Relaxed structures: Fd-3m Si(110) on R-3m Bi2Te3(0001)

4 cells of Si(110) on 5 of Bi2Te3(0001), with [1-10] along [10-10]; the film is strained by +1.1% and −0.9% in the plane and −0.1% along its normal. The learned potential PET-MAD placed the film on the substrate, for up to three pairs of terminations. DFT then relaxed up to 6 Å on each side of the interface, with the rest of the substrate held and the rest of the film rigid, and the same atoms of each slab alone.

The interface (Bi30H8Si96Te45), relaxed in r2SCAN+rVV10:
179
Lattice="0 7.6092 0 -10.983 -3.8046 0 0 0 67.2" pbc="T T F"
Te -10.976 -3.8 6.991
Te -8.779 0.005 6.991
Te -4.386 0.005 6.991
Te -6.583 3.81 6.991
Te -2.189 3.81 6.991
Bi -8.78 -2.531 8.698
Bi -10.976 1.273 8.698
Bi -6.583 1.273 8.698
Bi -2.19 1.273 8.698
Bi -4.386 5.078 8.698
Te -10.979 -1.264 10.762
Te -6.586 -1.264 10.762
Te -8.783 2.54 10.762
Te -4.39 2.54 10.762
Te -2.193 6.345 10.762
Bi -8.786 0 12.799
Bi -4.393 0 12.799
Bi 0 0 12.799
Bi -6.59 3.805 12.799
Bi -2.197 3.805 12.799
Te -8.786 -2.536 14.518
Te -6.59 1.268 14.518
Te -2.197 1.268 14.518
Te -4.393 5.073 14.518
Te 0 5.073 14.518
Te -6.59 -1.268 17.53
Te -8.786 2.536 17.53
Te -4.393 2.536 17.53
Te 0 2.536 17.53
Te -2.197 6.341 17.53
Bi -8.786 0 19.249
Bi -4.393 0 19.249
Bi 0 0 19.249
Bi -6.59 3.805 19.249
Bi -2.197 3.805 19.249
Te -8.786 -2.536 21.288
Te -6.59 1.268 21.288
Te -2.197 1.268 21.288
Te -4.393 5.073 21.288
Te 0 5.073 21.288
Bi -6.59 -1.268 23.326
Bi -8.786 2.536 23.326
Bi -4.393 2.536 23.326
Bi 0 2.536 23.326
Bi -2.197 6.341 23.326
Te -8.786 0 25.045
Te -4.393 0 25.045
Te 0 0 25.045
Te -6.59 3.805 25.045
Te -2.197 3.805 25.045
Te -8.786 -2.536 28.058
Te -6.59 1.268 28.058
Te -2.197 1.268 28.058
Te -4.393 5.073 28.058
Te 0 5.073 28.058
Bi -6.59 -1.268 29.776
Bi -8.786 2.536 29.776
Bi -4.393 2.536 29.776
Bi 0 2.536 29.776
Bi -2.197 6.341 29.776
Te -4.431 -0.019 31.747
Te -0.003 0.014 31.793
Te -2.187 3.756 31.774
Te -8.787 0.015 31.884
Te -6.577 3.788 31.936
Bi -6.539 1.201 33.561
Bi -2.235 1.24 33.657
Bi -4.32 4.994 33.831
Bi -0.022 5.49 34.002
Te -6.642 -1.558 35.388
Te -0.201 2.633 35.375
Bi -9.169 3.887 35.4
Te -4.24 2.599 35.576
Te -2.226 6.466 35.872
Te -8.074 1.361 36.536
Si -4.469 0.276 37.797
Si -10.096 -3.479 37.943
Si -5.849 -1.606 37.864
Si -4.836 3.891 37.937
Si -0.288 2.338 37.952
Si -0.582 6.133 38.011
Si -10.082 0.539 38.173
Si -6.104 1.919 38.212
Si -7.348 -1.623 39.754
Si -3.297 0.318 39.825
Si -1.891 2.212 39.758
Si -3.327 4.06 39.777
Si -8.736 4.089 39.861
Si -1.974 5.995 39.872
Si -8.733 0.279 40.03
Si -7.414 2.175 40.077
Si -6.015 -1.601 41.735
Si -0.569 2.176 41.743
Si -10.146 -3.512 41.761
Si -10.185 0.258 41.84
Si -4.617 0.301 41.777
Si -4.62 4.115 41.765
Si -0.552 5.988 41.765
Si -5.964 2.211 41.87
Si -7.391 -1.613 43.704
Si -8.768 0.289 43.704
Si -3.277 0.289 43.704
Si -7.391 2.192 43.704
Si -1.899 2.192 43.704
Si -8.768 4.094 43.704
Si -3.277 4.094 43.704
Si -1.899 5.997 43.704
Si -6.023 -1.613 45.622
Si -10.137 0.29 45.622
Si -4.645 0.29 45.622
Si -6.023 2.192 45.622
Si -0.531 2.192 45.622
Si -10.137 4.094 45.622
Si -4.645 4.094 45.622
Si -0.531 5.996 45.622
Si -7.391 -1.613 47.541
Si -8.768 0.289 47.541
Si -3.277 0.289 47.541
Si -7.391 2.192 47.541
Si -1.899 2.192 47.541
Si -8.768 4.094 47.541
Si -3.277 4.094 47.541
Si -1.899 5.997 47.541
Si -6.023 -1.613 49.459
Si -10.137 0.29 49.459
Si -4.645 0.29 49.459
Si -6.023 2.192 49.459
Si -0.531 2.192 49.459
Si -10.137 4.094 49.459
Si -4.645 4.094 49.459
Si -0.531 5.996 49.459
Si -7.391 -1.613 51.377
Si -8.768 0.289 51.378
Si -3.277 0.289 51.378
Si -7.391 2.192 51.377
Si -1.899 2.192 51.377
Si -8.768 4.094 51.378
Si -3.277 4.094 51.378
Si -1.899 5.997 51.377
Si -6.023 -1.613 53.296
Si -10.137 0.29 53.296
Si -4.645 0.29 53.296
Si -6.023 2.192 53.296
Si -0.531 2.192 53.296
Si -10.137 4.094 53.296
Si -4.645 4.094 53.296
Si -0.531 5.996 53.296
Si -7.391 -1.609 55.209
Si -8.766 0.293 55.207
Si -3.275 0.293 55.207
Si -7.391 2.196 55.209
Si -1.9 2.196 55.209
Si -8.766 4.098 55.207
Si -3.275 4.097 55.207
Si -1.9 6 55.209
Si -10.139 -3.508 57.119
Si -6.019 -1.605 57.118
Si -10.139 0.296 57.119
Si -4.647 0.296 57.119
Si -6.019 2.199 57.118
Si -0.528 2.199 57.118
Si -4.647 4.101 57.119
Si -0.528 6.004 57.118
Si -7.404 -1.6 59.01
Si -8.755 0.302 59.011
Si -3.264 0.302 59.011
Si -7.404 2.204 59.01
Si -1.913 2.204 59.01
Si -8.755 4.107 59.011
Si -3.264 4.107 59.011
Si -1.913 6.009 59.01
H -6.55 -1.598 60.238
H -9.609 0.302 60.238
H -4.117 0.302 60.238
H -6.55 2.207 60.238
H -1.059 2.207 60.238
H -9.609 4.107 60.238
H -4.117 4.107 60.238
H -1.059 6.011 60.238

The strained slab of Fd-3m Si(110) alone (H8Si96), relaxed in r2SCAN+rVV10:
104
Lattice="0 7.6092 0 -10.983 -3.8046 0 0 0 35.84" pbc="T T F"
Si -6.198 -1.619 6.679
Si -6.198 2.185 6.679
Si -0.706 2.185 6.679
Si -0.707 5.99 6.679
Si -10.549 -3.521 7.375
Si -10.549 0.283 7.375
Si -5.058 0.283 7.375
Si -5.058 4.088 7.375
Si -7.382 -1.619 8.743
Si -7.382 2.186 8.743
Si -1.89 2.186 8.743
Si -1.89 5.99 8.743
Si -8.74 0.283 8.8
Si -3.249 0.283 8.8
Si -8.74 4.088 8.8
Si -3.249 4.088 8.8
Si -6.054 -1.619 10.694
Si -10.162 0.283 10.714
Si -4.67 0.283 10.713
Si -6.054 2.186 10.694
Si -0.562 2.186 10.694
Si -10.162 4.088 10.714
Si -4.67 4.088 10.714
Si -0.562 5.991 10.694
Si -7.404 -1.62 12.629
Si -8.782 0.282 12.63
Si -3.29 0.282 12.63
Si -7.404 2.185 12.629
Si -1.913 2.185 12.629
Si -8.782 4.086 12.63
Si -3.29 4.086 12.63
Si -1.913 5.989 12.629
Si -6.036 -1.62 14.548
Si -10.15 0.282 14.548
Si -4.658 0.282 14.548
Si -6.036 2.184 14.548
Si -0.545 2.184 14.548
Si -10.15 4.087 14.548
Si -4.658 4.087 14.548
Si -0.545 5.989 14.548
Si -7.404 -1.62 16.466
Si -8.782 0.282 16.466
Si -3.29 0.282 16.466
Si -7.404 2.185 16.466
Si -1.913 2.185 16.466
Si -8.782 4.086 16.466
Si -3.29 4.086 16.466
Si -1.913 5.989 16.466
Si -6.036 -1.62 18.385
Si -10.15 0.282 18.385
Si -4.658 0.282 18.385
Si -6.036 2.184 18.385
Si -0.545 2.184 18.385
Si -10.15 4.087 18.385
Si -4.658 4.087 18.385
Si -0.545 5.989 18.385
Si -7.404 -1.62 20.303
Si -8.782 0.282 20.303
Si -3.29 0.282 20.303
Si -7.404 2.185 20.303
Si -1.913 2.185 20.303
Si -8.782 4.086 20.303
Si -3.29 4.086 20.303
Si -1.913 5.989 20.303
Si -6.036 -1.62 22.222
Si -10.15 0.282 22.222
Si -4.658 0.282 22.222
Si -6.036 2.184 22.222
Si -0.545 2.184 22.222
Si -10.15 4.087 22.222
Si -4.658 4.087 22.222
Si -0.545 5.989 22.222
Si -7.404 -1.616 24.134
Si -8.78 0.285 24.133
Si -3.288 0.285 24.133
Si -7.404 2.188 24.134
Si -1.913 2.188 24.134
Si -8.78 4.09 24.133
Si -3.288 4.09 24.133
Si -1.913 5.993 24.134
Si -10.152 -3.516 26.044
Si -6.032 -1.613 26.044
Si -10.152 0.289 26.044
Si -4.661 0.289 26.044
Si -6.032 2.192 26.044
Si -0.541 2.192 26.044
Si -4.661 4.094 26.044
Si -0.541 5.996 26.044
Si -7.418 -1.608 27.936
Si -8.768 0.295 27.936
Si -3.277 0.295 27.936
Si -7.418 2.197 27.936
Si -1.926 2.197 27.936
Si -8.768 4.099 27.936
Si -3.277 4.099 27.936
Si -1.926 6.001 27.936
H -6.564 -1.605 29.164
H -9.622 0.295 29.164
H -4.131 0.295 29.164
H -6.564 2.199 29.164
H -1.072 2.199 29.164
H -9.622 4.099 29.164
H -4.131 4.099 29.164
H -1.072 6.004 29.164
